Relaxed structures: Fm-3m Rb2S(110) on Fd-3m Ge(110)

1 cell of Rb2S(110) on 2 of Ge(110), with [1-10] along [001]; the film is strained by +3.7% and +3.7% in the plane and −3.0% along its normal. The learned potential PET-MAD placed the film on the substrate, for up to three pairs of terminations. DFT then relaxed up to 6 Å on each side of the interface, with the rest of the substrate held and the rest of the film rigid, and the same atoms of each slab alone.

The interface (44 Ge, 4 H, 14 Rb and 7 S atoms), relaxed in r2SCAN+rVV10:
69
Lattice="0 5.658 0 -8.0016 0 0 0 0 53.76" pbc="T T F"
H -7.991 1.942 7.283
H -3.99 1.942 7.283
H -6 5.136 7.28
H -1.999 5.136 7.28
Ge -7.998 2.852 8.525
Ge -3.997 2.852 8.525
Ge -5.997 4.229 8.525
Ge -1.997 4.229 8.525
Ge -5.998 0.001 10.497
Ge -1.997 0.001 10.497
Ge -7.998 1.418 10.496
Ge -3.997 1.418 10.496
Ge -8 2.829 12.499
Ge -3.999 2.829 12.499
Ge -5.999 4.246 12.499
Ge -1.998 4.246 12.499
Ge -6.001 0 14.5
Ge -2 0 14.5
Ge -4.001 1.415 14.5
Ge 0 1.415 14.5
Ge -4.001 2.829 16.5
Ge 0 2.829 16.5
Ge -6.001 4.244 16.5
Ge -2 4.244 16.5
Ge -6.001 0 18.501
Ge -2 0 18.501
Ge -4.001 1.415 18.501
Ge 0 1.415 18.501
Ge -4.001 2.829 20.501
Ge 0 2.829 20.501
Ge -6.001 4.244 20.501
Ge -2 4.244 20.501
Ge -6.001 0 22.501
Ge -2 0 22.501
Ge -4.001 1.415 22.501
Ge 0 1.415 22.501
Ge -3.986 2.818 24.514
Ge -0.018 2.823 24.509
Ge -6.001 4.208 24.466
Ge -2.003 4.269 24.539
Ge -6.001 0.035 26.439
Ge -7.995 1.437 26.528
Ge -3.989 1.429 26.535
Ge -1.991 0.005 26.587
Ge -6.066 3.79 27.923
Ge -2.013 4.116 28.505
Ge -4.051 2.687 28.686
Ge -0.05 2.653 28.722
Rb -6.15 0.451 30.322
S -1.768 4.906 30.656
Rb -2.513 1.992 31.548
Rb -7.638 4.322 33.136
S -5.604 1.619 33.366
Rb -3.883 4.525 33.377
Rb -7.656 1.577 35.899
Rb -3.586 1.577 35.899
S -1.618 4.4 35.901
S -5.619 1.571 38.546
Rb -7.587 4.406 38.545
Rb -3.655 4.406 38.545
Rb -7.656 1.577 41.191
Rb -3.586 1.577 41.19
S -1.618 4.4 41.192
Rb -7.548 4.407 43.784
Rb -3.696 4.406 43.778
S -5.627 1.579 43.948
S -1.629 4.409 46.264
Rb -7.81 1.578 46.503
Rb -3.449 1.583 46.508

The strained slab of Fm-3m Rb2S(110) alone (14 Rb and 7 S atoms), relaxed in r2SCAN+rVV10:
21
Lattice="0 5.658 0 -8.0016 0 0 0 0 30.24" pbc="T T F"
Rb -7.793 1.625 7.166
Rb -3.433 1.612 7.169
S -1.623 4.447 7.401
S -5.624 1.627 9.719
Rb -3.694 4.443 9.879
Rb -7.545 4.456 9.878
Rb -7.658 1.622 12.465
Rb -3.587 1.621 12.465
S -1.62 4.445 12.467
S -5.621 1.616 15.113
Rb -7.588 4.45 15.111
Rb -3.657 4.451 15.111
Rb -7.658 1.622 17.757
Rb -3.587 1.621 17.756
S -1.62 4.445 17.758
Rb -3.698 4.45 20.344
Rb -7.549 4.452 20.351
S -5.629 1.623 20.515
S -1.63 4.453 22.83
Rb -7.812 1.622 23.069
Rb -3.45 1.627 23.074
